Relaxed surfaces of Pt2Co (C2/m)

Miller indices refer to the conventional cell with roughly a = 4.7 Å, b = 8.1 Å, c = 9.0 Å, beta = 100.0°. A slab's termination, or an adsorbate's site, needn't be the most stable one. Unless it was free, the lattice is the bulk crystal's, which may come from another functional.

A (001) slab (4 Co and 8 Pt atoms, net moment 10.3 μB), relaxed in RPBE:
12
Lattice="4.7377 0 0 -2.3688 4.1397 0 0 0 20.7401" pbc="T T F"
Pt 2.416 0 7.13
Pt 0.016 1.399 7.119
Pt 2.385 2.741 7.119
Co 3.148 1.469 9.35
Co 0.779 2.671 9.35
Pt 0.866 0 9.38
Pt 3.871 0 11.36
Co 1.59 1.469 11.391
Co -0.779 2.671 11.391
Pt 2.321 0 13.61
Pt -0.016 1.399 13.621
Pt 2.353 2.741 13.621

A (001) slab with H added as an adsorbate (12 Co, 1 H and 24 Pt atoms, net moment 29.8 μB), relaxed in RPBE with the first 18 atoms held:
37
Lattice="-7.1065 4.1397 0 -7.1065 -4.1397 0 0 0 20.7401" pbc="T T F"
Pt -7.09 -2.741 5.869
Pt -9.459 -1.399 5.869
Pt -4.721 -1.399 5.869
Pt -11.797 0 5.88
Pt -7.059 0 5.88
Pt -2.321 0 5.88
Pt -9.459 1.399 5.869
Pt -4.721 1.399 5.869
Pt -7.09 2.741 5.869
Co -8.696 -2.671 8.1
Co -11.065 -1.469 8.1
Co -6.328 -1.469 8.1
Pt -13.347 0 8.13
Pt -8.609 0 8.13
Pt -3.871 0 8.13
Co -11.065 1.469 8.1
Co -6.328 1.469 8.1
Co -8.696 2.671 8.1
Co -5.518 -2.673 10.136
Co -7.887 -1.466 10.134
Co -3.147 -1.471 10.13
Pt -10.351 0 10.108
Pt -5.6 -0.008 10.11
Pt -0.857 0.006 10.111
Co -7.885 1.468 10.135
Co -3.146 1.473 10.126
Co -5.519 2.669 10.131
Pt -7.161 -2.756 12.431
Pt -9.493 -1.399 12.369
Pt -4.746 -1.368 12.426
Pt -11.874 -0.034 12.414
Pt -7.161 0.004 12.361
Pt -2.417 -0.007 12.359
Pt -9.486 1.395 12.372
Pt -4.759 1.394 12.372
Pt -7.13 2.728 12.375
H -5.552 -2.748 13.344

A (001) slab with H added as an adsorbate (12 Co, 1 H and 24 Pt atoms, net moment 29.9 μB), relaxed in RPBE with the first 18 atoms held:
37
Lattice="-7.1065 4.1397 0 -7.1065 -4.1397 0 0 0 20.7401" pbc="T T F"
Pt -7.09 -2.741 5.869
Pt -9.459 -1.399 5.869
Pt -4.721 -1.399 5.869
Pt -11.797 0 5.88
Pt -7.059 0 5.88
Pt -2.321 0 5.88
Pt -9.459 1.399 5.869
Pt -4.721 1.399 5.869
Pt -7.09 2.741 5.869
Co -8.696 -2.671 8.1
Co -11.065 -1.469 8.1
Co -6.328 -1.469 8.1
Pt -13.347 0 8.13
Pt -8.609 0 8.13
Pt -3.871 0 8.13
Co -11.065 1.469 8.1
Co -6.328 1.469 8.1
Co -8.696 2.671 8.1
Co -5.522 -2.675 10.131
Co -7.884 -1.47 10.133
Co -3.159 -1.467 10.136
Pt -10.344 0 10.105
Pt -5.594 0 10.117
Pt -0.881 0 10.107
Co -7.884 1.47 10.133
Co -3.159 1.467 10.136
Co -5.522 2.675 10.131
Pt -7.126 -2.739 12.368
Pt -9.49 -1.387 12.373
Pt -4.774 -1.425 12.429
Pt -11.889 0 12.361
Pt -7.163 0 12.363
Pt -2.381 0 12.41
Pt -9.49 1.387 12.373
Pt -4.774 1.425 12.429
Pt -7.126 2.739 12.368
H -3.937 0 13.338

A (001) slab with H added as an adsorbate (12 Co, 1 H and 24 Pt atoms, net moment 29.9 μB), relaxed in RPBE with the first 18 atoms held:
37
Lattice="-7.1065 4.1397 0 -7.1065 -4.1397 0 0 0 20.7401" pbc="T T F"
Pt -7.09 -2.741 5.869
Pt -9.459 -1.399 5.869
Pt -4.721 -1.399 5.869
Pt -11.797 0 5.88
Pt -7.059 0 5.88
Pt -2.321 0 5.88
Pt -9.459 1.399 5.869
Pt -4.721 1.399 5.869
Pt -7.09 2.741 5.869
Co -8.696 -2.671 8.1
Co -11.065 -1.469 8.1
Co -6.328 -1.469 8.1
Pt -13.347 0 8.13
Pt -8.609 0 8.13
Pt -3.871 0 8.13
Co -11.065 1.469 8.1
Co -6.328 1.469 8.1
Co -8.696 2.671 8.1
Co -5.515 -2.668 10.142
Co -7.878 -1.466 10.134
Co -3.138 -1.465 10.127
Pt -10.342 0.003 10.104
Pt -5.593 -0.01 10.113
Pt -0.852 0.013 10.115
Co -7.878 1.469 10.136
Co -3.147 1.471 10.129
Co -5.517 2.665 10.132
Pt -2.428 -0.007 12.35
Pt -7.152 -2.775 12.445
Pt -9.502 -1.401 12.369
Pt -11.885 -0.025 12.358
Pt -7.173 0.013 12.357
Pt -9.5 1.391 12.372
Pt -4.763 1.397 12.377
Pt -7.132 2.731 12.374
Pt -4.747 -1.383 12.451
H -5.958 -2.108 13.522

A (001) slab with CO added as an adsorbate (1 C, 12 Co, 1 O and 24 Pt atoms, net moment 29.7 μB), relaxed in RPBE with the first 18 atoms held:
38
Lattice="-7.1065 4.1397 0 -7.1065 -4.1397 0 0 0 20.7401" pbc="T T F"
Pt -7.09 -2.741 5.869
Pt -9.459 -1.399 5.869
Pt -4.721 -1.399 5.869
Pt -11.797 0 5.88
Pt -7.059 0 5.88
Pt -2.321 0 5.88
Pt -9.459 1.399 5.869
Pt -4.721 1.399 5.869
Pt -7.09 2.741 5.869
Co -8.696 -2.671 8.1
Co -11.065 -1.469 8.1
Co -6.328 -1.469 8.1
Pt -13.347 0 8.13
Pt -8.609 0 8.13
Pt -3.871 0 8.13
Co -11.065 1.469 8.1
Co -6.328 1.469 8.1
Co -8.696 2.671 8.1
Co -5.516 -2.676 10.122
Co -7.878 -1.455 10.132
Co -3.145 -1.474 10.125
Pt -10.366 0.001 10.113
Pt -5.59 -0.02 10.119
Pt -0.847 0.016 10.12
Co -7.882 1.468 10.132
Co -3.145 1.476 10.124
Co -5.522 2.67 10.127
Pt -9.487 -1.405 12.369
Pt -7.165 0.009 12.36
Pt -2.419 -0.011 12.362
Pt -9.474 1.393 12.365
Pt -4.755 1.396 12.376
Pt -7.132 2.716 12.375
Pt -7.158 -2.77 12.49
Pt -4.753 -1.37 12.478
Pt -11.867 -0.031 12.477
C -5.543 -2.76 13.864
O -5.529 -2.756 15.054

A (001) slab with CO added as an adsorbate (1 C, 12 Co, 1 O and 24 Pt atoms, net moment 29.6 μB), relaxed in RPBE with the first 18 atoms held:
38
Lattice="-7.1065 4.1397 0 -7.1065 -4.1397 0 0 0 20.7401" pbc="T T F"
Pt -7.09 -2.741 5.869
Pt -9.459 -1.399 5.869
Pt -4.721 -1.399 5.869
Pt -11.797 0 5.88
Pt -7.059 0 5.88
Pt -2.321 0 5.88
Pt -9.459 1.399 5.869
Pt -4.721 1.399 5.869
Pt -7.09 2.741 5.869
Co -8.696 -2.671 8.1
Co -11.065 -1.469 8.1
Co -6.328 -1.469 8.1
Pt -13.347 0 8.13
Pt -8.609 0 8.13
Pt -3.871 0 8.13
Co -11.065 1.469 8.1
Co -6.328 1.469 8.1
Co -8.696 2.671 8.1
Co -5.525 -2.673 10.125
Co -7.893 -1.47 10.127
Co -3.142 -1.473 10.126
Pt -10.39 0.006 10.125
Pt -5.609 0.004 10.104
Pt -0.84 -0.026 10.125
Co -7.89 1.45 10.131
Co -3.139 1.48 10.133
Co -5.53 2.673 10.119
Pt -7.126 -2.679 12.367
Pt -9.473 -1.375 12.367
Pt -4.735 -1.373 12.366
Pt -7.137 0.026 12.364
Pt -2.402 0.026 12.366
Pt -9.467 1.426 12.364
Pt -4.723 1.378 12.362
Pt -11.853 0.024 12.513
Pt -7.124 2.781 12.551
C -13.002 -0.65 14.041
O -13.015 -0.676 15.217

A (001) slab with CO added as an adsorbate (1 C, 12 Co, 1 O and 24 Pt atoms, net moment 29.6 μB), relaxed in RPBE with the first 18 atoms held:
38
Lattice="-7.1065 4.1397 0 -7.1065 -4.1397 0 0 0 20.7401" pbc="T T F"
Pt -7.09 -2.741 5.869
Pt -9.459 -1.399 5.869
Pt -4.721 -1.399 5.869
Pt -11.797 0 5.88
Pt -7.059 0 5.88
Pt -2.321 0 5.88
Pt -9.459 1.399 5.869
Pt -4.721 1.399 5.869
Pt -7.09 2.741 5.869
Co -8.696 -2.671 8.1
Co -11.065 -1.469 8.1
Co -6.328 -1.469 8.1
Pt -13.347 0 8.13
Pt -8.609 0 8.13
Pt -3.871 0 8.13
Co -11.065 1.469 8.1
Co -6.328 1.469 8.1
Co -8.696 2.671 8.1
Co -5.537 -2.675 10.127
Co -7.897 -1.456 10.127
Co -3.138 -1.475 10.13
Pt -10.377 0 10.115
Pt -5.613 0 10.103
Pt -0.842 0 10.125
Co -7.897 1.456 10.126
Co -3.138 1.475 10.13
Co -5.537 2.676 10.127
Pt -9.48 -1.401 12.366
Pt -4.738 -1.377 12.363
Pt -7.14 0 12.366
Pt -2.425 0 12.361
Pt -9.48 1.401 12.366
Pt -4.738 1.378 12.363
Pt -7.133 -2.727 12.499
Pt -11.849 0 12.474
Pt -7.133 2.727 12.5
C -13.364 0 13.887
O -13.426 0 15.073
